Relaxed crystal structures

La31Cr (Pm-3m), relaxed in r2SCAN:
{"group": "Pm-3m", "cell": {"a": 10.606}, "sites": [["La", "1a", 0, 0, 0], ["La", "3c", 0, 0.5, 0.5], ["La", "3d", 0.5, 0, 0], ["La", "12i", 0, 0.2502, 0.2502], ["La", "12j", 0.5, 0.2544, 0.2544], ["Cr", "1b", 0.5, 0.5, 0.5]]}

La31Pb (Pm-3m), relaxed in r2SCAN:
{"group": "Pm-3m", "cell": {"a": 10.512}, "sites": [["La", "1a", 0, 0, 0], ["La", "3c", 0, 0.5, 0.5], ["La", "3d", 0.5, 0, 0], ["La", "12i", 0, 0.2469, 0.2469], ["La", "12j", 0.5, 0.259, 0.259], ["Pb", "1b", 0.5, 0.5, 0.5]]}

La31Sc (Pm-3m), relaxed in r2SCAN:
{"group": "Pm-3m", "cell": {"a": 10.651}, "sites": [["La", "1a", 0, 0, 0], ["La", "3c", 0, 0.5, 0.5], ["La", "3d", 0.5, 0, 0], ["La", "12i", 0, 0.2494, 0.2494], ["La", "12j", 0.5, 0.2544, 0.2544], ["Sc", "1b", 0.5, 0.5, 0.5]]}

SrLa31 (Pm-3m), relaxed in r2SCAN:
{"group": "Pm-3m", "cell": {"a": 10.759}, "sites": [["La", "1a", 0, 0, 0], ["La", "3c", 0, 0.5, 0.5], ["La", "3d", 0.5, 0, 0], ["La", "12i", 0, 0.2486, 0.2486], ["La", "12j", 0.5, 0.244, 0.244], ["Sr", "1b", 0.5, 0.5, 0.5]]}

La31Sb (Pm-3m), relaxed in r2SCAN:
{"group": "Pm-3m", "cell": {"a": 10.492}, "sites": [["La", "1a", 0, 0, 0], ["La", "3c", 0, 0.5, 0.5], ["La", "3d", 0.5, 0, 0], ["La", "12i", 0, 0.2469, 0.2469], ["La", "12j", 0.5, 0.263, 0.263], ["Sb", "1b", 0.5, 0.5, 0.5]]}

La31Cr (Pm-3m), relaxed in PBEsol:
{"group": "Pm-3m", "cell": {"a": 10.167}, "sites": [["La", "1a", 0, 0, 0], ["La", "3c", 0, 0.5, 0.5], ["La", "3d", 0.5, 0, 0], ["La", "12i", 0, 0.2481, 0.2481], ["La", "12j", 0.5, 0.2601, 0.2601], ["Cr", "1b", 0.5, 0.5, 0.5]]}

La31Zr (Pm-3m), relaxed in r2SCAN:
{"group": "Pm-3m", "cell": {"a": 10.519}, "sites": [["La", "1a", 0, 0, 0], ["La", "3c", 0, 0.5, 0.5], ["La", "3d", 0.5, 0, 0], ["La", "12i", 0, 0.2482, 0.2482], ["La", "12j", 0.5, 0.2607, 0.2607], ["Zr", "1b", 0.5, 0.5, 0.5]]}

La31V (P4/mmm), relaxed in r2SCAN:
{"group": "P4/mmm", "cell": {"a": 10.72, "c": 10.319}, "sites": [["La", "1a", 0, 0, 0], ["La", "1b", 0, 0, 0.5], ["La", "1c", 0.5, 0.5, 0], ["La", "2e", 0, 0.5, 0.5], ["La", "2f", 0, 0.5, 0], ["La", "4j", 0.2538, 0.2538, 0], ["La", "4k", 0.2496, 0.2496, 0.5], ["La", "8s", 0.2493, 0, 0.2477], ["La", "8t", 0.2604, 0.5, 0.2603], ["V", "1d", 0.5, 0.5, 0.5]]}

CaLa31 (Pm-3m), relaxed in r2SCAN:
{"group": "Pm-3m", "cell": {"a": 10.721}, "sites": [["Ca", "1a", 0, 0, 0], ["La", "1b", 0.5, 0.5, 0.5], ["La", "3c", 0, 0.5, 0.5], ["La", "3d", 0.5, 0, 0], ["La", "12i", 0, 0.2535, 0.2535], ["La", "12j", 0.5, 0.2513, 0.2513]]}

La31Bi (Pm-3m), relaxed in r2SCAN:
{"group": "Pm-3m", "cell": {"a": 10.514}, "sites": [["La", "1a", 0, 0, 0], ["La", "3c", 0, 0.5, 0.5], ["La", "3d", 0.5, 0, 0], ["La", "12i", 0, 0.2471, 0.2471], ["La", "12j", 0.5, 0.2592, 0.2592], ["Bi", "1b", 0.5, 0.5, 0.5]]}

La31Y (Pm-3m), relaxed in r2SCAN:
{"group": "Pm-3m", "cell": {"a": 10.566}, "sites": [["La", "1a", 0, 0, 0], ["La", "3c", 0, 0.5, 0.5], ["La", "3d", 0.5, 0, 0], ["La", "12i", 0, 0.2501, 0.2501], ["La", "12j", 0.5, 0.2499, 0.2499], ["Y", "1b", 0.5, 0.5, 0.5]]}

La31Ti (Pm-3m), relaxed in r2SCAN:
{"group": "Pm-3m", "cell": {"a": 10.602}, "sites": [["La", "1a", 0, 0, 0], ["La", "3c", 0, 0.5, 0.5], ["La", "3d", 0.5, 0, 0], ["La", "12i", 0, 0.2501, 0.2501], ["La", "12j", 0.5, 0.2569, 0.2569], ["Ti", "1b", 0.5, 0.5, 0.5]]}

La31Ti (Pm-3m), no spin, relaxed in r2SCAN:
{"group": "Pm-3m", "cell": {"a": 10.486}, "sites": [["La", "1a", 0, 0, 0], ["La", "3c", 0, 0.5, 0.5], ["La", "3d", 0.5, 0, 0], ["La", "12i", 0, 0.2477, 0.2477], ["La", "12j", 0.5, 0.2637, 0.2637], ["Ti", "1b", 0.5, 0.5, 0.5]]}
